Relaxed structures: Fm-3m Ba2MgWO6(110) on I-42d CuGaS2(101)

2 cells of Ba2MgWO6(110) on 3 of CuGaS2(101), with [1-1-2] along [1-3-1]; the film is strained by +2.7% and −1.5% in the plane and +0.1% along its normal. The learned potential PET-MAD placed the film on the substrate, for up to three pairs of terminations. DFT then relaxed up to 6 Å on each side of the interface, with the rest of the substrate held and the rest of the film rigid, and the same atoms of each slab alone.

The interface (28 Ba, 30 Cu, 30 Ga, 14 Mg, 84 O, 60 S and 14 W atoms), relaxed in r2SCAN+rVV10:
260
Lattice="7.9583 5.8653 0 -7.9583 5.8653 0 0 0 57.6" pbc="T T F"
S -1.647 1.563 7.063
S -4.299 7.428 7.063
S 1.006 7.428 7.063
Cu -0.073 0.267 7.617
Cu -2.726 6.132 7.617
Cu 2.58 6.132 7.617
Cu -0.305 2.854 8.269
Cu -2.958 8.719 8.269
Cu 2.348 8.719 8.269
S -6.537 4.95 8.569
S -1.231 4.95 8.569
S 4.074 4.95 8.569
Ga -5.22 6.821 9.02
Ga 0.085 6.821 9.02
Ga 5.391 6.821 9.02
S 1.361 2.685 9.725
S -1.292 8.55 9.725
S 4.013 8.55 9.725
Ga -2.66 4.486 10.315
Ga 2.645 4.486 10.315
Ga -0.008 10.351 10.315
S -3.987 6.245 10.899
S 1.318 6.245 10.899
S 6.624 6.245 10.899
Cu 0.001 2.138 11.476
Cu -2.652 8.004 11.476
Cu 2.654 8.004 11.476
S -1.324 3.899 12.076
S 3.982 3.899 12.076
S 1.329 9.764 12.076
Cu -5.306 5.665 12.667
Cu 0 5.665 12.667
Cu 5.306 5.665 12.667
S 1.326 1.565 13.257
S -1.326 7.43 13.257
S 3.979 7.43 13.257
Ga -2.653 3.332 13.85
Ga 2.653 3.332 13.85
Ga 0 9.197 13.85
S -3.982 5.098 14.442
S 1.324 5.098 14.442
S 6.629 5.098 14.442
Ga 0 0.999 15.033
Ga -2.653 6.865 15.033
Ga 2.653 6.865 15.033
S -1.326 2.767 15.627
S -3.979 8.632 15.627
S 1.326 8.632 15.627
Cu -5.306 4.532 16.216
Cu 0 4.532 16.216
Cu 5.306 4.532 16.216
S -6.629 6.298 16.808
S -1.324 6.298 16.808
S 3.982 6.298 16.808
Cu -2.653 2.199 17.399
Cu 2.653 2.199 17.399
Cu 0 8.065 17.399
S -3.979 3.964 17.989
S 1.326 3.964 17.989
S -1.326 9.83 17.989
Ga -2.653 5.732 18.582
Ga 2.653 5.732 18.582
Ga 0 11.597 18.582
S -1.329 1.633 19.174
S -3.982 7.498 19.174
S 1.324 7.498 19.174
Ga 0 3.399 19.765
Ga -2.653 9.264 19.765
Ga 2.653 9.264 19.765
S -6.632 5.166 20.359
S -1.326 5.166 20.359
S 3.979 5.166 20.359
Cu -5.306 6.931 20.948
Cu 0 6.932 20.948
Cu 5.306 6.931 20.948
S 1.329 2.832 21.54
S -1.324 8.698 21.54
S 3.982 8.698 21.54
Cu -2.653 4.599 22.131
Cu 2.653 4.599 22.131
Cu 0 10.464 22.131
S -3.979 6.364 22.72
S 1.326 6.364 22.72
S 6.632 6.364 22.72
Ga 0 2.266 23.314
Ga -2.653 8.131 23.314
Ga 2.653 8.131 23.314
S -1.329 4.032 23.905
S 3.977 4.032 23.905
S 1.324 9.898 23.905
Ga -5.288 5.792 24.495
Ga -0.001 5.799 24.472
Ga 5.305 5.792 24.5
S 1.347 1.709 25.054
S -1.306 7.562 25.108
S 3.984 7.559 25.094
Cu -2.64 3.443 25.7
Cu 2.677 3.466 25.72
Cu 0.03 9.325 25.704
S -3.921 5.255 26.231
S 6.576 5.16 26.288
S 1.328 5.267 26.256
Cu -0.073 1.113 26.702
Cu -2.54 6.958 26.947
Cu 2.741 6.986 26.923
S 1.43 8.796 27.438
S -1.299 2.864 27.451
S -3.969 8.656 27.481
Ga -0.214 4.775 27.9
Ga -5.174 4.685 28.068
Ga 5.217 4.67 28.092
S -6.798 6.259 28.461
S 4.097 6.527 28.71
Ga 2.275 2.244 28.909
S -1.241 6.55 28.864
S 1.724 4.468 29.206
Ga 0.226 8.281 29.253
Ga -2.339 2.307 29.53
S -3.552 4.348 29.565
S -1.499 9.793 29.894
O 1.348 7.802 30.695
O 2.025 1.984 30.791
O 1.61 4.628 30.831
O 1.69 10.47 30.998
Ba -0.21 0.263 31.794
Ba 3.637 6.171 31.946
Ba -4.301 6.027 32.04
Ba -0.223 6.132 32.12
W 1.683 9.079 32.139
Mg -2.261 3.095 32.234
O -0.129 3.127 32.237
O 3.583 8.885 32.235
W 1.769 3.123 32.272
O 3.691 3.295 32.273
Mg -2.237 9.097 32.308
O -0.229 9.049 32.401
O 1.695 7.506 33.442
O 1.777 1.722 33.49
O 1.748 4.591 33.473
O -2.281 4.726 33.505
O 5.703 4.8 33.539
O -2.281 7.433 33.533
O 5.731 7.479 33.59
O 1.764 10.37 33.6
W -2.27 6.078 34.942
Mg 1.74 6.113 34.939
W 5.725 6.104 34.941
Ba -0.29 3.148 35.013
Ba 3.76 3.185 35.024
Mg -6.236 6.037 34.977
O -0.357 6.035 34.954
O -4.171 6.102 34.972
O 3.809 6.113 34.995
O 7.633 6.089 34.986
Ba -0.235 9.032 34.993
Ba 3.688 8.978 34.959
O -2.281 4.69 36.285
O 5.702 4.696 36.3
O -2.234 7.457 36.292
O 5.74 7.477 36.327
O 1.681 1.774 36.468
O 1.782 4.526 36.467
O 1.681 7.64 36.468
O 1.782 10.391 36.467
Ba -0.252 0.215 37.834
O 3.646 3.073 37.833
Mg -2.249 3.152 37.833
O -0.185 3.227 37.831
W 1.731 3.151 37.833
Ba -4.243 6.089 37.833
Ba -0.252 6.081 37.834
Ba 3.715 6.089 37.833
O 3.646 8.938 37.833
Mg -2.249 9.017 37.833
W 1.731 9.016 37.833
O -0.185 9.093 37.831
O 1.678 1.777 39.2
O 1.782 4.524 39.199
O 1.678 7.642 39.2
O 1.782 10.389 39.199
O -2.298 4.707 39.327
O 5.66 4.707 39.327
O -2.197 7.458 39.325
O 5.761 7.458 39.325
Ba -4.231 3.148 40.693
Ba 3.727 3.148 40.693
Ba -0.264 3.156 40.692
O -0.333 6.005 40.692
O 7.625 6.005 40.692
Mg -6.228 6.084 40.692
W -2.248 6.083 40.691
Mg 1.73 6.084 40.692
W 5.71 6.083 40.691
O -4.164 6.16 40.69
O 3.794 6.16 40.69
Ba -0.264 9.021 40.692
O -2.301 4.71 42.059
O 5.657 4.71 42.059
O -2.197 7.457 42.057
O 5.761 7.457 42.057
O 1.681 1.774 42.186
O 1.782 4.526 42.184
O 1.681 7.64 42.186
O 1.782 10.391 42.184
O -0.185 3.227 43.549
O -0.185 9.093 43.549
Ba -0.252 0.215 43.552
O 3.646 3.073 43.551
Mg -2.249 3.152 43.551
W 1.731 3.151 43.55
Ba -4.243 6.089 43.551
Ba -0.252 6.081 43.552
Ba 3.715 6.089 43.551
O 3.646 8.938 43.551
Mg -2.249 9.017 43.551
W 1.731 9.016 43.55
O 1.678 1.777 44.917
O 1.782 4.524 44.916
O 1.678 7.642 44.917
O 1.782 10.389 44.916
O -2.298 4.707 45.045
O 5.66 4.707 45.045
O -2.197 7.458 45.043
O 5.761 7.458 45.043
Ba -0.178 3.155 46.437
Ba 3.636 3.151 46.438
O -0.339 6.041 46.397
O 7.619 6.041 46.397
Mg -6.229 6.085 46.424
O -4.158 6.124 46.398
W -2.249 6.085 46.382
Mg 1.73 6.085 46.424
O 3.8 6.124 46.398
W 5.71 6.085 46.382
Ba -0.178 9.02 46.437
Ba 3.637 9.016 46.438
O -2.266 4.752 47.814
O 5.693 4.752 47.814
O -2.23 7.414 47.814
O 5.728 7.414 47.814
O 1.718 1.752 47.875
O 1.743 4.549 47.878
O 1.718 7.617 47.875
O 1.743 10.414 47.878
Mg -2.251 3.15 48.928
Mg -2.251 9.015 48.928
Ba -0.077 0.213 49.242
Ba -4.424 6.087 49.242
Ba -0.077 6.078 49.242
Ba 3.534 6.087 49.242
O -4.242 3.135 49.273
O 3.716 3.135 49.273
O -0.257 3.161 49.269
O -0.257 9.027 49.269
W 1.728 3.15 49.435
W 1.728 9.015 49.435
O 1.723 1.726 50.528
O 1.737 4.569 50.531
O 1.723 7.591 50.528
O 1.737 10.434 50.531

The strained slab of Fm-3m Ba2MgWO6(110) alone (28 Ba, 14 Mg, 84 O and 14 W atoms), relaxed in r2SCAN+rVV10:
140
Lattice="7.9583 5.8653 0 -7.9583 5.8653 0 0 0 33.6" pbc="T T F"
O 1.746 1.722 6.947
O 1.757 4.556 6.947
O 1.745 7.587 6.947
O 1.756 10.422 6.946
W 1.751 3.139 8.041
W 1.751 9.005 8.041
Ba -0.065 0.206 8.248
O -4.222 3.13 8.214
O -0.235 3.148 8.214
O 3.736 3.13 8.214
Ba -4.392 6.074 8.248
Ba -0.065 6.071 8.248
Ba 3.567 6.074 8.248
O -0.236 9.014 8.214
Mg -2.228 3.14 8.558
Mg -2.229 9.005 8.558
O 1.743 1.738 9.609
O 1.758 4.541 9.608
O 1.743 7.603 9.609
O 1.758 10.406 9.608
O -2.242 4.741 9.662
O 5.717 4.741 9.662
O -2.215 7.403 9.661
O 5.743 7.403 9.661
Ba -0.153 3.144 11.044
Ba 3.654 3.136 11.044
Ba -0.153 9.009 11.044
Ba 3.654 9.001 11.044
O -0.317 6.046 11.087
O 7.641 6.046 11.087
Mg -6.208 6.072 11.06
O -4.14 6.098 11.086
W -2.229 6.072 11.099
Mg 1.75 6.072 11.06
O 3.818 6.098 11.086
W 5.729 6.072 11.099
O -2.252 4.688 12.416
O 5.706 4.688 12.416
O -2.207 7.458 12.415
O 5.752 7.458 12.415
O 1.7 1.764 12.581
O 1.801 4.515 12.579
O 1.7 7.629 12.581
O 1.801 10.381 12.579
Ba -0.233 0.205 13.947
Mg -2.229 3.141 13.946
W 1.75 3.14 13.945
O 3.665 3.062 13.946
O -0.166 3.217 13.944
Ba -4.224 6.078 13.946
Ba -0.233 6.07 13.947
Ba 3.734 6.078 13.946
O 3.665 8.928 13.946
Mg -2.229 9.007 13.946
W 1.75 9.006 13.945
O -0.166 9.082 13.944
O 1.697 1.766 15.312
O 1.801 4.514 15.311
O 1.697 7.632 15.312
O 1.801 10.379 15.311
O -2.279 4.697 15.44
O 5.68 4.697 15.44
O -2.178 7.448 15.438
O 5.78 7.448 15.438
Ba -4.212 3.137 16.806
Ba -0.245 3.145 16.805
Ba 3.746 3.137 16.806
O -0.314 5.995 16.805
O 7.644 5.995 16.805
Mg -6.209 6.074 16.805
O -4.145 6.149 16.803
W -2.229 6.073 16.804
Mg 1.75 6.074 16.805
O 3.813 6.149 16.803
W 5.729 6.073 16.804
Ba -0.245 9.011 16.805
O -2.282 4.699 18.171
O 5.676 4.699 18.171
O -2.178 7.446 18.17
O 5.781 7.446 18.17
O 1.7 1.764 18.299
O 1.801 4.515 18.297
O 1.7 7.629 18.299
O 1.801 10.381 18.297
Ba -0.233 0.205 19.665
Mg -2.229 3.141 19.664
W 1.75 3.14 19.663
O 3.665 3.062 19.663
O -0.166 3.217 19.662
Ba -4.224 6.078 19.664
Ba -0.233 6.07 19.665
Ba 3.734 6.078 19.664
O 3.665 8.928 19.663
Mg -2.229 9.007 19.664
W 1.75 9.006 19.663
O -0.166 9.082 19.662
O 1.697 1.766 21.03
O 1.801 4.514 21.029
O 1.697 7.632 21.03
O 1.801 10.379 21.029
O -2.279 4.697 21.158
O 5.68 4.697 21.158
O -2.178 7.448 21.156
O 5.78 7.448 21.156
O -0.32 6.03 22.51
O 7.638 6.03 22.51
Mg -6.209 6.075 22.537
O -4.139 6.114 22.511
W -2.229 6.074 22.495
Mg 1.749 6.075 22.537
O 3.819 6.114 22.511
W 5.729 6.074 22.495
Ba -0.158 3.144 22.55
Ba 3.656 3.14 22.551
Ba -0.158 9.009 22.55
Ba 3.656 9.005 22.551
O -2.246 4.741 23.927
O 5.712 4.741 23.927
O -2.211 7.404 23.927
O 5.747 7.404 23.927
O 1.737 1.742 23.988
O 1.763 4.538 23.991
O 1.737 7.607 23.988
O 1.763 10.403 23.991
Mg -2.231 3.14 25.041
Mg -2.231 9.005 25.041
Ba -0.058 0.203 25.355
O -4.223 3.124 25.386
O 3.735 3.124 25.386
O -0.237 3.151 25.382
Ba -4.405 6.077 25.355
Ba -0.058 6.068 25.355
Ba 3.554 6.077 25.355
O -0.237 9.016 25.382
W 1.748 3.139 25.548
W 1.747 9.004 25.548
O 1.743 1.715 26.641
O 1.756 4.558 26.644
O 1.743 7.581 26.641
O 1.756 10.424 26.644

The interface (28 Ba, 30 Cu, 30 Ga, 14 Mg, 84 O, 60 S and 14 W atoms), relaxed in r2SCAN+rVV10:
260
Lattice="7.9583 5.8653 0 -7.9583 5.8653 0 0 0 57.6" pbc="T T F"
S -6.631 5.031 6.907
S -1.326 5.031 6.907
S 3.98 5.031 6.907
S 1.266 2.735 7.895
S -1.387 8.601 7.895
S 3.919 8.601 7.895
Ga -5.686 6.636 8.033
Ga -0.381 6.636 8.033
Ga 4.925 6.636 8.033
Ga -2.661 4.394 8.587
Ga 2.645 4.394 8.587
Ga -0.008 10.259 8.587
S -3.904 6.236 9.316
S 1.401 6.236 9.316
S 6.707 6.236 9.316
Cu 0.099 2.175 9.776
Cu -2.554 8.04 9.776
Cu 2.752 8.04 9.776
S -1.339 3.873 10.417
S 3.967 3.873 10.417
S 1.314 9.738 10.417
Cu -5.339 5.646 10.998
Cu -0.033 5.646 10.998
Cu 5.272 5.646 10.998
S 1.327 1.569 11.61
S -1.326 7.435 11.61
S 3.98 7.435 11.61
Ga -2.653 3.332 12.199
Ga 2.653 3.332 12.199
Ga 0 9.197 12.199
S -3.982 5.098 12.791
S 1.324 5.098 12.791
S 6.629 5.098 12.791
Ga 0 0.999 13.382
Ga -2.653 6.865 13.382
Ga 2.653 6.865 13.382
S -1.326 2.767 13.976
S -3.979 8.632 13.976
S 1.326 8.632 13.976
Cu -5.306 4.532 14.565
Cu 0 4.532 14.565
Cu 5.306 4.532 14.565
S -6.629 6.298 15.157
S -1.324 6.298 15.157
S 3.982 6.298 15.157
Cu -2.653 2.199 15.748
Cu 2.653 2.199 15.748
Cu 0 8.065 15.748
S -3.979 3.964 16.338
S 1.326 3.964 16.338
S -1.326 9.83 16.338
Ga -2.653 5.732 16.931
Ga 2.653 5.732 16.931
Ga 0 11.597 16.931
S -1.329 1.633 17.523
S -3.982 7.498 17.523
S 1.324 7.498 17.523
Ga 0 3.399 18.114
Ga -2.653 9.264 18.114
Ga 2.653 9.264 18.114
S -6.632 5.166 18.708
S -1.326 5.166 18.708
S 3.979 5.166 18.708
Cu -5.306 6.931 19.297
Cu 0 6.932 19.297
Cu 5.306 6.931 19.297
S 1.329 2.832 19.889
S -1.324 8.698 19.889
S 3.982 8.698 19.889
Cu -2.653 4.599 20.48
Cu 2.653 4.599 20.48
Cu 0 10.464 20.48
S -3.979 6.364 21.07
S 1.326 6.364 21.07
S 6.632 6.364 21.07
Ga 0 2.266 21.663
Ga -2.653 8.131 21.663
Ga 2.653 8.131 21.663
S -1.329 4.032 22.255
S 3.977 4.032 22.255
S 1.324 9.898 22.255
Ga -5.306 5.798 22.846
Ga 0 5.798 22.846
Ga 5.306 5.799 22.846
S 1.326 1.701 23.44
S -1.326 7.566 23.44
S 3.979 7.566 23.44
Cu -2.653 3.466 24.029
Cu 2.653 3.466 24.029
Cu 0 9.331 24.029
S 1.299 5.193 24.611
S 6.685 5.249 24.587
S -3.986 5.248 24.656
Cu 2.591 6.972 25.121
Cu 0.043 1.145 25.292
Cu -2.612 6.983 25.253
S 1.392 8.796 25.721
S -1.384 2.882 25.803
S -3.972 8.734 25.829
Ga 5.372 4.621 26.34
Ga -0.017 4.598 26.39
Ga -5.347 4.722 26.44
S 3.986 6.369 26.782
S -1.215 6.452 26.991
S -6.659 6.459 27.165
Ga -2.814 2.358 27.528
Ga 0.212 8.184 27.572
Ga 2.769 2.305 27.698
S -1.17 9.964 28.05
S 1.3 4.009 28.19
Cu 2.415 5.911 28.232
S -4.009 4.245 28.275
Cu -2.848 6.201 28.446
Cu -0.133 0.114 28.899
Cu -0.185 2.791 29.21
S 1.601 7.683 29.216
S -1.947 1.498 29.332
Cu -2.074 8.651 29.568
S -4.02 7.69 29.672
Cu 2.566 9.63 30.022
O -0.572 8.638 30.914
O 0.069 11.323 30.893
O 0.14 2.635 31.144
O -0.084 5.457 31.056
O 2.025 9.807 31.909
W -0.158 9.961 32.097
W 0.016 4.102 32.228
Ba -6.064 6.974 32.207
Ba 1.823 6.984 32.209
O -1.97 4.033 32.345
O 1.97 4.162 32.349
Ba -1.938 6.875 32.288
Ba 6.089 7.074 32.348
O -2.038 10.16 32.374
Mg -3.975 4.034 32.515
Mg 3.936 4.076 32.559
O 0.051 8.58 33.532
O 0.058 11.31 33.587
O 0.002 2.693 33.742
O -0.014 5.475 33.714
O -4.029 5.624 33.713
O 3.935 5.675 33.74
O -3.995 8.337 33.711
O 3.925 8.35 33.73
Mg -0.004 1.155 35.109
Ba -1.95 4.051 35.128
Ba 1.912 4.072 35.127
O -5.901 6.971 35.144
W -4.002 6.997 35.137
O -2.081 7.03 35.104
Mg -0.012 6.987 35.115
W 3.943 7.001 35.148
O 5.868 7.007 35.143
Ba -1.957 9.944 35.122
Ba 1.912 9.93 35.087
O 2.037 7.003 35.17
O -3.962 5.62 36.467
O 3.978 5.615 36.479
O -4.008 8.38 36.462
O 3.944 8.392 36.478
O 0.031 2.692 36.632
O -0.069 5.444 36.63
O 0.031 8.557 36.632
O -0.069 11.309 36.63
O -1.933 3.99 37.997
Mg -3.997 4.069 37.997
W -0.018 4.069 37.996
O 1.898 4.145 37.995
Mg 3.961 4.069 37.997
Ba -5.994 6.998 37.998
Ba -2.002 7.006 37.997
Ba 1.965 6.998 37.998
Ba 5.956 7.006 37.997
O -1.933 9.856 37.997
W -0.018 9.934 37.996
O 1.898 10.01 37.995
O 0.035 2.695 39.363
O -0.07 5.442 39.362
O 0.035 8.56 39.363
O -0.07 11.307 39.362
O -3.948 5.625 39.491
O 4.011 5.625 39.491
O -4.048 8.376 39.489
O 3.91 8.376 39.489
Mg -0.018 1.137 40.856
Ba -2.014 4.066 40.857
Ba 1.977 4.074 40.856
O -5.912 6.923 40.855
O 2.046 6.923 40.855
W -3.997 7.001 40.855
Mg -0.018 7.002 40.856
W 3.961 7.001 40.855
O -2.081 7.078 40.854
O 5.877 7.078 40.854
Ba -2.015 9.931 40.857
Ba 1.977 9.939 40.856
O -3.945 5.627 42.222
O 4.014 5.627 42.222
O -4.049 8.374 42.221
O 3.909 8.374 42.221
O 0.031 2.692 42.35
O -0.069 5.444 42.348
O 0.031 8.557 42.35
O -0.069 11.309 42.348
O -1.933 3.99 43.714
Mg -3.997 4.069 43.715
W -0.018 4.069 43.714
O 1.898 4.145 43.712
Mg 3.961 4.069 43.715
Ba -5.994 6.998 43.716
Ba -2.002 7.006 43.715
Ba 1.965 6.998 43.716
Ba 5.956 7.006 43.715
O -1.933 9.856 43.714
W -0.018 9.934 43.714
O 1.898 10.01 43.712
O 0.035 2.695 45.081
O -0.07 5.442 45.08
O 0.035 8.56 45.081
O -0.07 11.307 45.08
O -3.948 5.625 45.209
O 4.011 5.625 45.209
O -4.048 8.376 45.207
O 3.91 8.376 45.207
W -3.997 7.002 46.545
W 3.961 7.002 46.545
Mg -0.017 1.138 46.588
Ba -1.924 4.068 46.602
Ba 1.89 4.072 46.601
O -5.907 6.958 46.561
O -2.087 7.042 46.562
Mg -0.017 7.003 46.588
O 2.052 6.958 46.561
O 5.871 7.042 46.562
Ba -1.924 9.934 46.602
Ba 1.89 9.938 46.601
O -0.006 2.67 48.039
O -0.031 5.466 48.042
O -3.98 5.669 47.977
O 3.978 5.669 47.977
O -4.016 8.332 47.977
O 3.943 8.332 47.977
O -0.006 8.535 48.039
O -0.031 11.332 48.042
Mg -3.995 4.068 49.092
Mg 3.963 4.068 49.092
O -2.003 4.052 49.436
O 1.969 4.079 49.433
Ba -6.169 6.996 49.405
Ba -1.822 7.005 49.406
Ba 1.79 6.996 49.405
Ba 6.136 7.005 49.406
O -2.003 9.918 49.436
O 1.969 9.944 49.433
W -0.016 4.067 49.599
W -0.016 9.933 49.599
O -0.011 2.643 50.691
O -0.024 5.487 50.695
O -0.011 8.509 50.691
O -0.024 11.352 50.695
